Relaxed structures from a DFT study of the etch step (*N)2(*NH)Si(OH) + HF(g) → (*N)2SiF(OH)···*NH2 (HF adding across the Si-N back bond (to *NH), with a neighbouring group of the surface as the proton's relay) on β-Si3N4(0001) with 6.0 OH and 6.0 NH per nm²

They can include metastable forms, forms that only their symmetry keeps from distorting, and reference structures, such as a clean host or a free molecule. Many lattices were held, and may come from another functional. Learned potentials proposed many of the starting structures, and made any amorphous part.

A slab (36 H, 60 N, 9 O and 45 Si atoms), relaxed in r2SCAN+rVV10 with the first 60 atoms held:
150
Lattice="13.1581 0 0 -6.5791 11.3953 0 0 0 22.5" pbc="T T F"
H 10.907 0.976 6
H 6.859 1.361 6
H 1.971 1.461 6
H 4.328 4.775 6
H 0.28 5.159 6
H 8.55 5.26 6
H -2.251 8.573 6
H 6.859 8.958 6
H 1.971 9.058 6
H 4.546 1.866 6.36
H -0.657 2.727 6.36
H 9.269 3.005 6.359
H -2.033 5.664 6.36
H 5.922 6.525 6.36
H 2.689 6.803 6.359
H 4.546 9.463 6.36
H -0.657 10.323 6.36
H -3.89 10.602 6.359
N 8.772 0 7.197
Si 10.487 0.212 7.197
Si 7.731 1.379 7.197
Si 1.52 2.207 7.197
N -0.203 2.392 7.197
N 4.609 2.426 7.197
N 8.752 2.779 7.197
N 2.193 3.798 7.197
Si 3.908 4.011 7.197
Si 1.152 5.177 7.197
Si 8.099 6.006 7.197
N -1.97 6.225 7.197
N 6.376 6.191 7.197
N 2.173 6.577 7.197
N -4.386 7.597 7.197
Si -2.672 7.809 7.197
Si 7.731 8.975 7.197
Si 1.52 9.804 7.197
N -0.203 9.989 7.197
N 4.609 10.023 7.197
N -4.406 10.375 7.197
N 4.386 0 8.649
N 10.985 1.02 8.649
N 1.97 1.372 8.649
N 6.783 1.406 8.649
Si 5.059 1.591 8.649
Si -1.152 2.42 8.649
Si 9.251 3.586 8.649
N -2.193 3.799 8.649
N 4.406 4.818 8.649
N 0.203 5.205 8.649
N 8.549 5.171 8.649
Si -1.52 5.389 8.649
Si 5.427 6.218 8.649
Si 2.672 7.384 8.649
N 4.386 7.597 8.649
N -2.173 8.617 8.649
N 1.97 8.969 8.649
N 6.782 9.003 8.649
Si 5.059 9.188 8.649
Si -1.152 10.017 8.649
Si -3.908 11.183 8.649
N 8.772 0 10.119
Si 10.492 0.199 10.097
Si 7.74 1.39 10.097
Si 1.505 2.209 10.097
N -0.221 2.397 10.099
N 4.613 2.409 10.099
N 8.766 2.791 10.099
N 2.193 3.798 10.118
Si 3.913 3.997 10.097
Si 1.161 5.189 10.098
Si 8.084 6.008 10.097
N -1.966 6.207 10.099
N 6.358 6.196 10.099
N 2.187 6.589 10.099
N -4.386 7.597 10.118
Si -2.666 7.795 10.098
Si 7.74 8.988 10.097
Si 1.505 9.806 10.098
N -0.221 9.994 10.099
N 4.614 10.005 10.099
N -4.393 10.388 10.099
N 10.995 0.995 11.548
N 1.943 1.376 11.547
N 6.799 1.428 11.548
N 4.417 4.793 11.548
N 0.22 5.226 11.548
N 8.521 5.174 11.548
N -2.163 8.592 11.548
N 1.943 8.973 11.548
N 6.799 9.025 11.548
Si 5.078 1.587 11.563
Si -1.164 2.405 11.563
Si 9.244 3.604 11.563
Si -1.501 5.386 11.563
Si 5.415 6.204 11.563
Si 2.665 7.403 11.563
Si 5.079 9.185 11.563
Si -1.165 10.002 11.563
Si -3.914 11.201 11.563
N 4.386 0 11.662
N -2.193 3.798 11.662
N 4.386 7.597 11.662
Si 10.469 0.223 13.015
Si 7.731 1.359 13.014
Si 1.537 2.217 13.014
N -0.166 2.418 12.968
N 4.567 2.445 12.968
N 8.758 2.733 12.968
Si 3.89 4.021 13.014
Si 1.152 5.157 13.015
Si 8.116 6.016 13.015
N -2.012 6.244 12.968
N 6.412 6.218 12.969
N 2.178 6.532 12.969
Si -2.689 7.819 13.015
Si 7.73 8.956 13.015
Si 1.537 9.814 13.015
N -0.167 10.016 12.969
N 4.569 10.043 12.969
N -4.402 10.331 12.969
N 8.772 0 13.14
N 2.193 3.799 13.14
N -4.386 7.597 13.14
H 4.099 1.824 13.632
H 9.528 2.639 13.632
H -0.472 3.131 13.633
H -2.477 5.623 13.633
H 2.948 6.439 13.633
H 6.108 6.933 13.632
H 4.103 9.422 13.633
H -3.631 10.237 13.632
H -0.471 10.73 13.632
H 1.872 0.438 14.248
H 6.021 1.958 14.245
H 8.451 4.235 14.246
H 5.264 5.202 14.246
H -1.315 8.999 14.248
H 6.023 9.556 14.249
O 10.921 1.094 14.319
O 6.748 1.316 14.316
O 2.065 1.389 14.317
H 11.842 1.399 14.254
O 4.345 4.893 14.317
O 0.172 5.114 14.319
O 8.643 5.186 14.317
H -0.553 5.758 14.256
H 1.871 8.037 14.252
O -2.234 8.691 14.318
O 6.749 8.913 14.318
O 2.065 8.987 14.319

A slab (1 F, 37 H, 60 N, 9 O and 45 Si atoms), relaxed in r2SCAN+rVV10 with the first 60 atoms held:
152
Lattice="13.1581 0 0 -6.5791 11.3953 0 0 0 22.5" pbc="T T F"
H 10.907 0.976 6
H 6.859 1.361 6
H 1.971 1.461 6
H 4.328 4.775 6
H 0.28 5.159 6
H 8.55 5.26 6
H -2.251 8.573 6
H 6.859 8.958 6
H 1.971 9.058 6
H 4.546 1.866 6.36
H -0.657 2.727 6.36
H 9.269 3.005 6.359
H -2.033 5.664 6.36
H 5.922 6.525 6.36
H 2.689 6.803 6.359
H 4.546 9.463 6.36
H -0.657 10.323 6.36
H -3.89 10.602 6.359
N 8.772 0 7.197
Si 10.487 0.212 7.197
Si 7.731 1.379 7.197
Si 1.52 2.207 7.197
N -0.203 2.392 7.197
N 4.609 2.426 7.197
N 8.752 2.779 7.197
N 2.193 3.798 7.197
Si 3.908 4.011 7.197
Si 1.152 5.177 7.197
Si 8.099 6.006 7.197
N -1.97 6.225 7.197
N 6.376 6.191 7.197
N 2.173 6.577 7.197
N -4.386 7.597 7.197
Si -2.672 7.809 7.197
Si 7.731 8.975 7.197
Si 1.52 9.804 7.197
N -0.203 9.989 7.197
N 4.609 10.023 7.197
N -4.406 10.375 7.197
N 4.386 0 8.649
N 10.985 1.02 8.649
N 1.97 1.372 8.649
N 6.783 1.406 8.649
Si 5.059 1.591 8.649
Si -1.152 2.42 8.649
Si 9.251 3.586 8.649
N -2.193 3.799 8.649
N 4.406 4.818 8.649
N 0.203 5.205 8.649
N 8.549 5.171 8.649
Si -1.52 5.389 8.649
Si 5.427 6.218 8.649
Si 2.672 7.384 8.649
N 4.386 7.597 8.649
N -2.173 8.617 8.649
N 1.97 8.969 8.649
N 6.782 9.003 8.649
Si 5.059 9.188 8.649
Si -1.152 10.017 8.649
Si -3.908 11.183 8.649
N 8.772 -0.001 10.125
Si 10.492 0.196 10.094
Si 7.738 1.389 10.099
Si 1.51 2.21 10.1
N -0.218 2.402 10.097
N 4.612 2.406 10.101
N 8.765 2.788 10.098
N 2.194 3.8 10.115
Si 3.914 3.996 10.097
Si 1.163 5.191 10.095
Si 8.084 6.009 10.095
N -1.965 6.209 10.096
N 6.358 6.19 10.099
N 2.185 6.592 10.101
N -4.382 7.595 10.108
Si -2.665 7.798 10.097
Si 7.741 8.983 10.098
Si 1.502 9.804 10.101
N -0.223 10 10.1
N 4.618 10.007 10.099
N -4.4 10.391 10.103
N 10.991 1.008 11.542
Si -1.172 2.42 11.544
N 4.416 4.787 11.549
N 0.218 5.225 11.544
N 8.518 5.17 11.544
N -2.158 8.592 11.546
N 6.801 8.989 11.543
N 1.933 1.381 11.561
N 6.797 1.427 11.553
Si 5.072 1.581 11.566
Si 9.24 3.607 11.557
Si -1.502 5.395 11.56
Si 5.416 6.198 11.563
Si 2.669 7.407 11.564
N 1.942 8.974 11.552
Si 5.087 9.175 11.559
Si -1.168 10.005 11.566
Si -3.933 11.196 11.578
N -2.197 3.807 11.655
N 4.388 7.59 11.656
N -2.205 11.393 11.669
N 4.565 10.046 12.929
Si 10.473 0.203 12.989
Si 7.73 1.36 13.019
Si 1.518 2.215 13.027
N -0.2 2.438 12.985
N 4.556 2.439 12.972
N 8.76 2.731 12.963
Si 3.879 4.016 13.011
Si 1.153 5.166 13.008
Si 8.115 6.012 13.01
N -2.006 6.248 12.968
N 6.41 6.204 12.973
N 2.178 6.537 12.969
Si -2.692 7.826 13.013
Si 7.722 8.94 13.019
Si 1.547 9.813 13.024
N -0.158 10.025 12.963
N -4.448 10.327 12.962
N 2.18 3.798 13.122
N 8.777 7.584 13.11
N 8.781 0.008 13.166
H 4.112 1.813 13.645
H 9.512 2.68 13.649
H -0.443 3.24 13.575
H -2.483 5.628 13.626
H 2.945 6.447 13.637
H 6.102 6.912 13.642
H -0.476 10.717 13.642
H 4.342 9.443 13.715
H -3.776 10.386 13.724
H 11.87 1.578 13.936
H 6.025 1.973 14.248
H 5.248 5.195 14.247
H -0.568 5.754 14.223
O 11.081 1.055 14.279
O 6.755 1.336 14.327
H 8.418 4.246 14.273
O 4.329 4.884 14.318
O 0.161 5.114 14.305
O 8.647 5.187 14.317
H 1.853 8.041 14.273
O -2.236 8.679 14.325
O 6.759 8.816 14.325
H -1.315 8.979 14.269
O 2.045 8.99 14.339
O 2.023 1.435 14.364
H 1.486 0.692 14.673
H 6.479 9.64 14.76
H 12.064 0.245 15.141
F 6.276 11.197 15.507

A slab (1 F, 37 H, 60 N, 9 O and 45 Si atoms), relaxed in r2SCAN+rVV10 with the first 60 atoms held:
152
Lattice="13.1581 0 0 -6.5791 11.3953 0 0 0 22.5" pbc="T T F"
H 10.907 0.976 6
H 6.859 1.361 6
H 1.971 1.461 6
H 4.328 4.775 6
H 0.28 5.159 6
H 8.55 5.26 6
H -2.251 8.573 6
H 6.859 8.958 6
H 1.971 9.058 6
H 4.546 1.866 6.36
H -0.657 2.727 6.36
H 9.269 3.005 6.359
H -2.033 5.664 6.36
H 5.922 6.525 6.36
H 2.689 6.803 6.359
H 4.546 9.463 6.36
H -0.657 10.323 6.36
H -3.89 10.602 6.359
N 8.772 0 7.197
Si 10.487 0.212 7.197
Si 7.731 1.379 7.197
Si 1.52 2.207 7.197
N -0.203 2.392 7.197
N 4.609 2.426 7.197
N 8.752 2.779 7.197
N 2.193 3.798 7.197
Si 3.908 4.011 7.197
Si 1.152 5.177 7.197
Si 8.099 6.006 7.197
N -1.97 6.225 7.197
N 6.376 6.191 7.197
N 2.173 6.577 7.197
N -4.386 7.597 7.197
Si -2.672 7.809 7.197
Si 7.731 8.975 7.197
Si 1.52 9.804 7.197
N -0.203 9.989 7.197
N 4.609 10.023 7.197
N -4.406 10.375 7.197
N 4.386 0 8.649
N 10.985 1.02 8.649
N 1.97 1.372 8.649
N 6.783 1.406 8.649
Si 5.059 1.591 8.649
Si -1.152 2.42 8.649
Si 9.251 3.586 8.649
N -2.193 3.799 8.649
N 4.406 4.818 8.649
N 0.203 5.205 8.649
N 8.549 5.171 8.649
Si -1.52 5.389 8.649
Si 5.427 6.218 8.649
Si 2.672 7.384 8.649
N 4.386 7.597 8.649
N -2.173 8.617 8.649
N 1.97 8.969 8.649
N 6.782 9.003 8.649
Si 5.059 9.188 8.649
Si -1.152 10.017 8.649
Si -3.908 11.183 8.649
N 8.772 0.001 10.119
Si 10.491 0.193 10.1
Si 7.739 1.39 10.1
Si 1.519 2.212 10.097
N -0.216 2.407 10.105
N 4.611 2.409 10.099
N 8.768 2.79 10.101
N 2.195 3.801 10.112
Si 3.917 3.998 10.095
Si 1.163 5.19 10.092
Si 8.083 6.009 10.097
N -1.964 6.21 10.096
N 6.358 6.187 10.098
N 2.18 6.592 10.102
N -4.382 7.592 10.106
Si -2.667 7.8 10.098
Si 7.738 8.978 10.101
Si 1.501 9.805 10.101
N -0.222 9.999 10.098
N 4.618 10.007 10.099
N -4.401 10.388 10.096
Si -1.213 2.417 11.51
N 4.417 4.789 11.547
N 0.213 5.199 11.543
N 8.51 5.172 11.55
N -2.16 8.592 11.545
N 1.937 8.972 11.55
N 6.8 8.975 11.542
N 10.987 1.004 11.558
N 1.948 1.381 11.551
N 6.798 1.441 11.551
Si 5.076 1.584 11.562
Si 9.228 3.608 11.567
Si -1.508 5.404 11.561
Si 5.415 6.203 11.564
Si 2.666 7.412 11.566
N 4.384 7.587 11.649
Si 5.087 9.175 11.562
Si -1.166 10.003 11.566
Si -3.917 11.186 11.566
N 4.384 0.003 11.652
N -2.201 3.811 11.662
N 4.554 10.041 12.918
N -4.421 10.313 12.926
Si 10.47 0.194 13.032
Si 7.73 1.358 13.018
Si 1.61 2.192 13.033
N -0.195 2.419 13.019
N 4.543 2.44 12.963
N 8.764 2.729 12.972
Si 3.884 4.022 13.007
Si 1.153 5.17 13
Si 8.109 6.019 13.019
N 6.401 6.211 12.981
N -2.013 6.253 12.967
N 2.165 6.54 12.97
Si -2.702 7.839 13.02
Si 7.719 8.959 13.029
Si 1.544 9.813 13.024
N -0.162 10.019 12.96
N 8.767 0.006 13.132
N 2.178 3.799 13.104
N 8.766 7.588 13.118
H -0.645 1.69 13.613
H -0.399 3.276 13.562
H -2.495 5.635 13.623
H 6.093 6.925 13.644
H -0.488 10.697 13.649
H 4.168 1.814 13.676
H 9.517 2.671 13.657
H 2.92 6.473 13.655
H 4.539 9.486 13.768
H -3.903 10.533 13.77
H -0.59 5.7 14.22
O 11.03 1.022 14.316
O 6.761 1.328 14.331
H 6.069 2.005 14.311
H 8.425 4.246 14.279
O 4.317 4.882 14.322
O 0.141 5.057 14.28
H 5.232 5.205 14.261
O 8.645 5.19 14.32
H 1.804 8.065 14.327
O -2.231 8.665 14.339
O 6.763 8.946 14.335
H -1.309 8.957 14.29
O 1.984 1.373 14.356
O 2.024 9.006 14.353
H 1.255 0.766 14.72
H 6.614 9.864 14.706
H 11.817 0.561 14.792
F 13.143 0.015 15.054

A slab (1 F, 37 H, 60 N, 9 O and 45 Si atoms), relaxed in r2SCAN+rVV10 with the first 60 atoms held:
152
Lattice="13.1581 0 0 -6.5791 11.3953 0 0 0 22.5" pbc="T T F"
H 10.907 0.976 6
H 6.859 1.361 6
H 1.971 1.461 6
H 4.328 4.775 6
H 0.28 5.159 6
H 8.55 5.26 6
H -2.251 8.573 6
H 6.859 8.958 6
H 1.971 9.058 6
H 4.546 1.866 6.36
H -0.657 2.727 6.36
H 9.269 3.005 6.359
H -2.033 5.664 6.36
H 5.922 6.525 6.36
H 2.689 6.803 6.359
H 4.546 9.463 6.36
H -0.657 10.323 6.36
H -3.89 10.602 6.359
N 8.772 0 7.197
Si 10.487 0.212 7.197
Si 7.731 1.379 7.197
Si 1.52 2.207 7.197
N -0.203 2.392 7.197
N 4.609 2.426 7.197
N 8.752 2.779 7.197
N 2.193 3.798 7.197
Si 3.908 4.011 7.197
Si 1.152 5.177 7.197
Si 8.099 6.006 7.197
N -1.97 6.225 7.197
N 6.376 6.191 7.197
N 2.173 6.577 7.197
N -4.386 7.597 7.197
Si -2.672 7.809 7.197
Si 7.731 8.975 7.197
Si 1.52 9.804 7.197
N -0.203 9.989 7.197
N 4.609 10.023 7.197
N -4.406 10.375 7.197
N 4.386 0 8.649
N 10.985 1.02 8.649
N 1.97 1.372 8.649
N 6.783 1.406 8.649
Si 5.059 1.591 8.649
Si -1.152 2.42 8.649
Si 9.251 3.586 8.649
N -2.193 3.799 8.649
N 4.406 4.818 8.649
N 0.203 5.205 8.649
N 8.549 5.171 8.649
Si -1.52 5.389 8.649
Si 5.427 6.218 8.649
Si 2.672 7.384 8.649
N 4.386 7.597 8.649
N -2.173 8.617 8.649
N 1.97 8.969 8.649
N 6.782 9.003 8.649
Si 5.059 9.188 8.649
Si -1.152 10.017 8.649
Si -3.908 11.183 8.649
N 8.769 0 10.114
Si 10.487 0.192 10.097
Si 7.739 1.391 10.098
Si 1.52 2.214 10.092
N -0.216 2.398 10.111
N 4.609 2.412 10.095
N 8.772 2.79 10.102
N 2.195 3.804 10.109
Si 3.916 4.001 10.094
Si 1.163 5.192 10.093
Si 8.085 6.007 10.098
N -1.966 6.204 10.099
N 6.36 6.193 10.098
N 2.182 6.592 10.103
N -4.383 7.592 10.11
Si -2.667 7.797 10.099
Si 7.736 8.978 10.102
Si 1.499 9.805 10.1
N -0.224 9.997 10.098
N 4.617 10.009 10.1
N -4.401 10.387 10.094
N 1.974 1.386 11.535
N 6.792 1.445 11.544
Si -1.204 2.396 11.527
N 4.421 4.8 11.541
N 0.213 5.197 11.544
N -2.163 8.59 11.546
N 1.929 8.97 11.548
N 6.797 8.985 11.546
N 4.388 0.004 11.647
N 10.975 1 11.557
Si 5.073 1.587 11.557
Si 9.235 3.603 11.572
N 8.517 5.17 11.55
Si -1.508 5.396 11.566
Si 5.416 6.216 11.561
Si 2.664 7.414 11.568
Si 5.083 9.189 11.57
Si -1.17 10.001 11.565
Si -3.909 11.186 11.558
N -2.188 3.797 11.682
N 4.382 7.598 11.657
N 4.549 10.062 12.928
N -4.411 10.317 12.92
Si 10.433 0.207 13.03
Si 7.714 1.362 13.013
Si 1.667 2.208 13.012
N -0.152 2.329 13.023
N 4.544 2.451 12.955
N 8.754 2.729 12.975
Si 3.897 4.038 13.003
Si 1.148 5.172 13.003
Si 8.111 6.02 13.018
N -2.018 6.25 12.966
N 6.403 6.219 12.977
N 2.159 6.546 12.973
Si -2.703 7.836 13.022
Si 7.723 8.968 13.028
Si 1.527 9.809 13.02
N -0.178 10.01 12.966
N 8.736 0.001 13.107
N 2.193 3.819 13.095
N 8.762 7.592 13.126
H -0.402 1.468 13.553
H -2.491 5.632 13.628
H 6.096 6.934 13.639
H -0.496 10.702 13.646
H 4.179 1.83 13.677
H 9.51 2.649 13.656
H -0.429 3.09 13.663
H 2.915 6.476 13.656
H 4.489 9.494 13.767
H -3.88 10.527 13.758
H -0.583 5.686 14.248
O 10.881 1.077 14.327
O 6.748 1.326 14.328
O 2.081 1.395 14.333
H 6.069 2.015 14.327
H 8.435 4.238 14.259
O 4.332 4.891 14.32
O 0.148 5.044 14.289
H 5.246 5.218 14.255
O 8.638 5.186 14.319
H 1.808 8.068 14.324
O -2.23 8.66 14.342
H -1.312 8.965 14.277
O 2.022 9.011 14.349
O 6.771 8.984 14.339
H 6.59 9.913 14.645
H 1.339 0.805 14.685
H 11.692 0.708 14.788
F -0.026 0.155 14.865

A slab (1 F, 37 H, 60 N, 9 O and 45 Si atoms), relaxed in r2SCAN+rVV10 with the first 60 atoms held:
152
Lattice="13.1581 0 0 -6.5791 11.3953 0 0 0 22.5" pbc="T T F"
H 10.907 0.976 6
H 6.859 1.361 6
H 1.971 1.461 6
H 4.328 4.775 6
H 0.28 5.159 6
H 8.55 5.26 6
H -2.251 8.573 6
H 6.859 8.958 6
H 1.971 9.058 6
H 4.546 1.866 6.36
H -0.657 2.727 6.36
H 9.269 3.005 6.359
H -2.033 5.664 6.36
H 5.922 6.525 6.36
H 2.689 6.803 6.359
H 4.546 9.463 6.36
H -0.657 10.323 6.36
H -3.89 10.602 6.359
N 8.772 0 7.197
Si 10.487 0.212 7.197
Si 7.731 1.379 7.197
Si 1.52 2.207 7.197
N -0.203 2.392 7.197
N 4.609 2.426 7.197
N 8.752 2.779 7.197
N 2.193 3.798 7.197
Si 3.908 4.011 7.197
Si 1.152 5.177 7.197
Si 8.099 6.006 7.197
N -1.97 6.225 7.197
N 6.376 6.191 7.197
N 2.173 6.577 7.197
N -4.386 7.597 7.197
Si -2.672 7.809 7.197
Si 7.731 8.975 7.197
Si 1.52 9.804 7.197
N -0.203 9.989 7.197
N 4.609 10.023 7.197
N -4.406 10.375 7.197
N 4.386 0 8.649
N 10.985 1.02 8.649
N 1.97 1.372 8.649
N 6.783 1.406 8.649
Si 5.059 1.591 8.649
Si -1.152 2.42 8.649
Si 9.251 3.586 8.649
N -2.193 3.799 8.649
N 4.406 4.818 8.649
N 0.203 5.205 8.649
N 8.549 5.171 8.649
Si -1.52 5.389 8.649
Si 5.427 6.218 8.649
Si 2.672 7.384 8.649
N 4.386 7.597 8.649
N -2.173 8.617 8.649
N 1.97 8.969 8.649
N 6.782 9.003 8.649
Si 5.059 9.188 8.649
Si -1.152 10.017 8.649
Si -3.908 11.183 8.649
Si 10.502 0.194 10.101
Si 7.742 1.381 10.092
Si 1.518 2.192 10.135
N -0.22 2.407 10.107
N 4.617 2.412 10.093
N 8.761 2.785 10.093
N 2.19 3.787 10.109
Si 3.907 3.995 10.095
Si 1.161 5.176 10.092
Si 8.073 6.01 10.098
N -1.972 6.214 10.086
N 6.347 6.188 10.106
N 2.182 6.583 10.094
N 8.769 7.595 10.121
Si -2.669 7.801 10.096
Si 7.743 8.99 10.099
Si 1.506 9.799 10.099
N -0.215 9.993 10.097
N 4.626 10.007 10.109
N -4.383 10.379 10.088
N 2.205 11.39 10.125
N 6.808 1.418 11.54
Si -1.216 2.452 11.508
N 0.206 5.204 11.536
Si -1.511 5.406 11.543
N -2.142 8.573 11.547
N 1.94 8.957 11.547
N 4.399 0.005 11.635
N 11.01 1.004 11.572
N 1.912 1.34 11.59
Si 5.085 1.591 11.555
Si 9.211 3.612 11.551
N 10.926 3.827 11.614
N 4.378 4.788 11.552
N 8.49 5.171 11.552
Si 5.397 6.18 11.572
Si 2.668 7.386 11.559
N 6.811 9.024 11.556
Si 5.095 9.173 11.57
Si -1.167 10 11.558
Si -3.902 11.185 11.559
N 4.386 7.592 11.664
N -4.278 10.224 12.906
Si 10.462 0.194 13.007
Si 7.729 1.345 13.007
N 4.608 2.449 12.959
N -0.295 2.618 13.038
N 8.764 2.712 12.951
Si 3.812 3.967 13.001
Si 1.174 5.11 12.99
Si 8.091 6.001 13.027
N -2.021 6.233 12.96
N 6.388 6.196 12.984
N 2.186 6.495 12.955
Si -2.697 7.816 13.015
Si 7.763 8.954 13.018
Si 1.527 9.795 13.01
N -0.172 10.011 12.969
N 4.564 10.023 12.982
N 2.114 3.692 13.102
N 2.189 11.377 13.133
Si 1.456 1.974 13.185
N 8.768 7.565 13.157
H -0.421 3.561 13.428
H 4.105 1.835 13.61
H -2.498 5.608 13.612
H 2.961 6.39 13.615
H 6.081 6.911 13.646
H 4.07 9.389 13.612
H -3.588 10.256 13.649
H -0.474 10.728 13.631
F 0.519 0.584 13.688
H -0.847 2.026 13.679
H 9.494 2.707 13.66
H 6.002 1.939 14.196
H 5.174 5.153 14.246
H -0.559 5.787 14.16
H 1.881 8.009 14.233
H -1.292 8.964 14.235
H 6.071 9.611 14.201
O 10.948 1.087 14.316
O 6.752 1.323 14.312
H 8.357 4.229 14.297
O 4.249 4.865 14.303
O 0.148 5.124 14.275
O 8.62 5.161 14.326
O -2.205 8.644 14.333
O 6.772 8.946 14.315
O 2.062 8.962 14.31
O 2.49 1.598 14.455
H 2.237 0.757 14.85
H 11.489 0.617 14.96

A slab (1 F, 37 H, 60 N, 9 O and 45 Si atoms), relaxed in r2SCAN+rVV10 with the first 60 atoms held:
152
Lattice="13.1581 0 0 -6.5791 11.3953 0 0 0 22.5" pbc="T T F"
H 10.907 0.976 6
H 6.859 1.361 6
H 1.971 1.461 6
H 4.328 4.775 6
H 0.28 5.159 6
H 8.55 5.26 6
H -2.251 8.573 6
H 6.859 8.958 6
H 1.971 9.058 6
H 4.546 1.866 6.36
H -0.657 2.727 6.36
H 9.269 3.005 6.359
H -2.033 5.664 6.36
H 5.922 6.525 6.36
H 2.689 6.803 6.359
H 4.546 9.463 6.36
H -0.657 10.323 6.36
H -3.89 10.602 6.359
N 8.772 0 7.197
Si 10.487 0.212 7.197
Si 7.731 1.379 7.197
Si 1.52 2.207 7.197
N -0.203 2.392 7.197
N 4.609 2.426 7.197
N 8.752 2.779 7.197
N 2.193 3.798 7.197
Si 3.908 4.011 7.197
Si 1.152 5.177 7.197
Si 8.099 6.006 7.197
N -1.97 6.225 7.197
N 6.376 6.191 7.197
N 2.173 6.577 7.197
N -4.386 7.597 7.197
Si -2.672 7.809 7.197
Si 7.731 8.975 7.197
Si 1.52 9.804 7.197
N -0.203 9.989 7.197
N 4.609 10.023 7.197
N -4.406 10.375 7.197
N 4.386 0 8.649
N 10.985 1.02 8.649
N 1.97 1.372 8.649
N 6.783 1.406 8.649
Si 5.059 1.591 8.649
Si -1.152 2.42 8.649
Si 9.251 3.586 8.649
N -2.193 3.799 8.649
N 4.406 4.818 8.649
N 0.203 5.205 8.649
N 8.549 5.171 8.649
Si -1.52 5.389 8.649
Si 5.427 6.218 8.649
Si 2.672 7.384 8.649
N 4.386 7.597 8.649
N -2.173 8.617 8.649
N 1.97 8.969 8.649
N 6.782 9.003 8.649
Si 5.059 9.188 8.649
Si -1.152 10.017 8.649
Si -3.908 11.183 8.649
Si 10.496 0.197 10.094
Si 7.739 1.383 10.1
Si 1.505 2.207 10.101
N -0.221 2.398 10.1
N 4.617 2.412 10.1
N 8.76 2.789 10.098
N 2.189 3.796 10.114
Si 3.909 4 10.096
Si 1.16 5.188 10.097
Si 8.084 6.011 10.096
N -1.968 6.207 10.098
N 6.358 6.194 10.1
N 2.182 6.591 10.098
N -4.385 7.599 10.115
Si -2.665 7.796 10.097
Si 7.743 8.991 10.096
Si 1.506 9.804 10.097
N -0.218 9.992 10.097
N 4.617 10.005 10.1
N -4.392 10.391 10.101
N 2.199 11.393 10.12
N 11.006 0.995 11.548
N 4.382 4.815 11.539
N 0.216 5.226 11.546
N 8.527 5.181 11.546
N -2.16 8.59 11.547
N 1.948 8.972 11.547
N 6.803 9.024 11.547
N 1.936 1.374 11.555
N 6.8 1.393 11.554
Si 5.077 1.594 11.568
Si -1.16 2.413 11.563
Si 9.238 3.608 11.557
Si -1.504 5.387 11.561
Si 5.409 6.197 11.561
Si 2.667 7.399 11.563
Si 5.086 9.177 11.558
Si -1.165 10.004 11.559
Si -3.91 11.205 11.568
N 4.389 0 11.656
N 10.96 3.799 11.661
N 4.388 7.596 11.661
N 4.587 2.484 12.928
N 8.739 2.734 12.949
Si 10.476 0.205 12.989
Si 7.73 1.356 13.009
Si 1.545 2.212 13.032
N -0.176 2.418 12.982
Si 3.883 4.02 13.01
Si 1.148 5.161 13.014
Si 8.113 6.014 13.014
N -2.014 6.242 12.967
N 6.41 6.205 12.965
N 2.173 6.538 12.972
Si -2.689 7.819 13.013
Si 7.735 8.955 13.015
Si 1.54 9.811 13.011
N -0.162 10.014 12.965
N 4.577 10.033 12.966
N -4.399 10.328 12.969
N 2.182 3.802 13.138
N -4.385 7.594 13.137
N 2.209 11.392 13.143
H -0.452 3.176 13.612
H -2.48 5.621 13.631
H 2.949 6.43 13.629
H 6.098 6.907 13.638
H 4.103 9.412 13.624
H -3.635 10.252 13.642
H -0.476 10.724 13.629
H 9.448 2.752 13.676
H 4.654 1.974 13.802
H 11.864 1.451 14.183
H -0.566 5.763 14.238
H 1.881 8.036 14.247
H -1.308 8.991 14.239
H 6.027 9.553 14.246
H 1.84 0.435 14.271
O 10.975 1.052 14.321
O 6.718 1.307 14.302
O 4.323 4.893 14.319
O 0.159 5.12 14.314
H 5.254 5.164 14.274
O 8.646 5.211 14.333
O -2.227 8.686 14.317
O 6.753 8.91 14.318
O 2.066 8.989 14.321
O 2.013 1.386 14.351
H 8.359 4.289 14.384
H 7.215 1.298 15.134
H 9.889 1.496 15.388
F 9.104 1.849 15.818
